Relaxed surfaces of Sc2SbSe (Fd-3m)

Miller indices refer to the conventional cell with roughly a = 11.3 Å. A slab's termination, or an adsorbate's site, needn't be the most stable one. Unless it was free, the lattice is the bulk crystal's, which may come from another functional.

A (100) slab (8 Sb, 16 Sc and 8 Se atoms), relaxed in r2SCAN:
32
Lattice="8.0236 0 0 0 8.0236 0 0 0 23.5286" pbc="T T F"
Sb 0.033 4.012 7.259
Sb 3.979 4.012 7.259
Se 0.01 0 7.445
Se 4.002 0 7.445
Sc 6.018 1.978 7.673
Sc 6.018 6.045 7.673
Sc 2.006 1.948 7.798
Sc 2.006 6.076 7.798
Sc 0.134 0 10.237
Sc 3.877 0 10.237
Sc 0.073 4.012 10.307
Sc 3.938 4.012 10.307
Se 2.006 2.034 10.438
Sb 6.018 1.985 10.426
Se 2.006 5.989 10.438
Sb 6.018 6.039 10.426
Sb 4.033 0 13.103
Sb 8.003 0 13.103
Se 0.028 4.012 13.09
Se 3.983 4.012 13.09
Sc 2.006 2.079 13.222
Sc 2.006 5.944 13.222
Sc 6.018 2.14 13.292
Sc 6.018 5.883 13.292
Sc 4.07 4.012 15.73
Sc 7.965 4.012 15.73
Sc 4.039 0 15.856
Sc 7.996 0 15.856
Se 6.018 2.016 16.083
Se 6.018 6.008 16.083
Sb 2.006 2.038 16.27
Sb 2.006 5.985 16.27
